Relaxed point defects in Ti2AlC (R-3m)

Each is one defect in a periodic cell, named by the atoms that it adds and removes. Nearby atoms may have rearranged, and its site needn't be the most stable one. Unless it was free, the lattice is the bulk crystal's, which may come from another functional.

One Al vacancy (Al55C56Ti112), relaxed in r2SCAN:
223
Lattice="7.6437 2.6479 0 1.5287 7.9436 0 1.5287 0.8826 54.7663" pbc="T T T"
Ti 1.528 0.883 1.271
Ti 3.057 3.53 1.271
Ti 6.114 3.53 1.271
Ti 1.528 6.178 1.271
Ti 4.586 6.178 1.271
Ti 7.643 6.178 1.271
Ti 6.114 8.826 1.271
C 3.057 1.765 2.42
C 1.528 4.413 2.42
C 4.586 4.413 2.42
C 7.643 4.413 2.42
C 3.057 7.061 2.42
C 6.114 7.061 2.42
C 7.643 9.709 2.42
Ti 1.528 2.648 3.559
Ti 4.586 2.648 3.559
Ti 3.057 5.296 3.559
Ti 6.114 5.296 3.559
Ti 4.586 7.944 3.559
Ti 7.643 7.944 3.559
Ti 9.172 10.591 3.559
Al 1.528 0.883 5.844
Al 3.057 3.53 5.844
Al 6.114 3.53 5.844
Al 1.528 6.178 5.844
Al 4.586 6.178 5.844
Al 7.643 6.178 5.844
Al 6.114 8.826 5.844
Ti 1.528 2.648 8.124
Ti 4.586 2.648 8.124
Ti 3.057 5.296 8.124
Ti 6.114 5.296 8.124
Ti 4.586 7.943 8.124
Ti 7.643 7.943 8.124
Ti 9.172 10.591 8.124
C 3.057 1.765 9.271
C 1.528 4.413 9.271
C 4.586 4.413 9.271
C 7.643 4.413 9.271
C 3.057 7.061 9.271
C 6.114 7.061 9.271
C 7.643 9.709 9.271
Ti 1.528 0.883 10.415
Ti 3.057 3.53 10.415
Ti 6.114 3.53 10.415
Ti 1.528 6.178 10.415
Ti 4.586 6.178 10.415
Ti 7.643 6.178 10.415
Ti 6.114 8.826 10.415
Al 1.528 2.648 12.697
Al 4.586 2.647 12.697
Al 3.057 5.296 12.697
Al 6.114 5.296 12.697
Al 4.586 7.943 12.697
Al 7.643 7.943 12.697
Al 9.172 10.591 12.697
Ti 1.528 0.882 14.977
Ti 3.057 3.53 14.977
Ti 6.114 3.53 14.977
Ti 4.585 6.178 14.977
Ti 7.643 6.178 14.977
Ti 6.114 8.826 14.977
Ti 9.172 8.826 14.977
C 3.057 1.765 16.122
C 1.528 4.413 16.122
C 4.586 4.413 16.122
C 7.643 4.413 16.123
C 3.057 7.061 16.123
C 6.114 7.061 16.122
C 7.643 9.709 16.123
Ti 1.528 2.648 17.268
Ti 4.586 2.647 17.268
Ti 3.057 5.296 17.268
Ti 6.114 5.295 17.268
Ti 4.586 7.943 17.268
Ti 7.643 7.943 17.268
Ti 9.172 10.591 17.268
Al 1.531 0.884 19.546
Al 3.057 3.53 19.546
Al 6.112 3.532 19.546
Al 4.586 6.179 19.546
Al 7.643 6.178 19.546
Al 6.115 8.825 19.546
Al 9.172 8.823 19.546
Ti 4.579 2.644 21.825
Ti 1.528 2.655 21.825
Ti 3.063 5.291 21.825
Ti 6.113 5.302 21.824
Ti 4.592 7.941 21.824
Ti 7.639 7.939 21.824
Ti 9.172 10.591 21.823
C 3.052 1.763 22.972
C 1.529 4.418 22.972
C 4.59 4.41 22.972
C 7.643 4.409 22.964
C 3.054 7.063 22.964
C 6.114 7.061 22.971
C 7.647 9.71 22.964
Ti 1.539 0.887 24.102
Ti 3.057 3.53 24.122
Ti 6.105 3.537 24.102
Ti 4.575 6.187 24.122
Ti 7.64 6.165 24.122
Ti 6.127 8.83 24.122
Ti 9.171 8.814 24.102
Al 1.512 2.59 26.332
Al 4.644 2.662 26.332
Al 3.015 5.339 26.332
Al 6.13 5.255 26.332
Al 4.543 7.95 26.332
Al 7.671 7.977 26.332
Al 1.463 0.833 28.405
Al 3.058 3.531 28.437
Al 6.192 3.498 28.405
Al 4.589 6.174 28.444
Al 7.646 6.182 28.444
Al 6.11 8.826 28.444
Al 9.163 8.908 28.405
Ti 9.173 10.591 30.623
Ti 1.532 2.645 30.653
Ti 4.587 2.652 30.653
Ti 3.054 5.294 30.653
Ti 6.112 5.294 30.655
Ti 4.587 7.947 30.655
Ti 7.647 7.942 30.655
C 3.057 1.765 31.807
C 4.587 4.412 31.807
C 7.645 4.412 31.799
C 3.057 7.061 31.799
C 6.115 7.061 31.808
C 9.173 7.062 31.807
C 7.645 9.71 31.799
Ti 1.527 0.88 32.945
Ti 3.058 3.531 32.949
Ti 6.119 3.529 32.945
Ti 4.585 6.179 32.948
Ti 7.644 6.176 32.948
Ti 6.117 8.827 32.948
Ti 9.172 8.83 32.945
Al 1.529 2.645 35.221
Al 4.589 2.65 35.221
Al 3.055 5.297 35.221
Al 6.115 5.294 35.221
Al 4.586 7.945 35.221
Al 7.646 7.944 35.221
Al 9.173 10.592 35.22
Ti 1.529 0.883 37.498
Ti 3.058 3.531 37.498
Ti 6.116 3.531 37.498
Ti 4.587 6.179 37.498
Ti 7.644 6.178 37.498
Ti 6.116 8.826 37.498
Ti 9.173 8.827 37.498
C 3.058 1.765 38.644
C 4.587 4.413 38.644
C 7.644 4.413 38.644
C 3.058 7.061 38.644
C 6.116 7.061 38.643
C 9.173 7.061 38.644
C 7.644 9.709 38.644
Ti 1.529 2.648 39.79
Ti 4.587 2.648 39.79
Ti 3.058 5.296 39.79
Ti 6.116 5.296 39.79
Ti 4.587 7.944 39.79
Ti 7.644 7.944 39.79
Ti 9.173 10.592 39.79
Al 1.53 0.883 42.069
Al 3.058 3.531 42.069
Al 6.116 3.531 42.069
Al 4.587 6.179 42.069
Al 7.644 6.179 42.069
Al 6.116 8.826 42.069
Al 9.173 8.826 42.069
Ti 4.587 2.648 44.351
Ti 3.058 5.296 44.351
Ti 6.116 5.296 44.351
Ti 9.173 5.296 44.351
Ti 4.587 7.944 44.351
Ti 7.644 7.944 44.351
Ti 9.173 10.592 44.351
C 3.058 1.766 45.495
C 4.587 4.413 45.495
C 7.644 4.413 45.495
C 3.058 7.061 45.495
C 6.116 7.061 45.495
C 9.173 7.061 45.495
C 7.644 9.709 45.495
Ti 1.53 0.883 46.642
Ti 3.058 3.531 46.642
Ti 6.116 3.531 46.642
Ti 4.587 6.179 46.642
Ti 7.644 6.179 46.642
Ti 6.116 8.827 46.642
Ti 9.173 8.827 46.642
Al 4.587 2.648 48.921
Al 3.058 5.296 48.921
Al 6.116 5.296 48.921
Al 9.173 5.296 48.921
Al 4.587 7.944 48.921
Al 7.644 7.944 48.921
Al 9.173 10.592 48.921
Ti 1.529 0.883 51.206
Ti 3.058 3.531 51.206
Ti 6.116 3.531 51.206
Ti 4.587 6.179 51.206
Ti 7.644 6.179 51.206
Ti 6.116 8.827 51.206
Ti 9.173 8.827 51.206
C 3.058 1.766 52.345
C 4.587 4.414 52.345
C 7.644 4.414 52.345
C 3.058 7.061 52.345
C 6.116 7.061 52.345
C 9.173 7.061 52.345
C 7.644 9.709 52.345
Ti 4.587 2.648 53.495
Ti 3.058 5.296 53.495
Ti 6.116 5.296 53.495
Ti 9.173 5.296 53.495
Ti 4.587 7.944 53.495
Ti 7.644 7.944 53.495
Ti 9.173 10.592 53.495
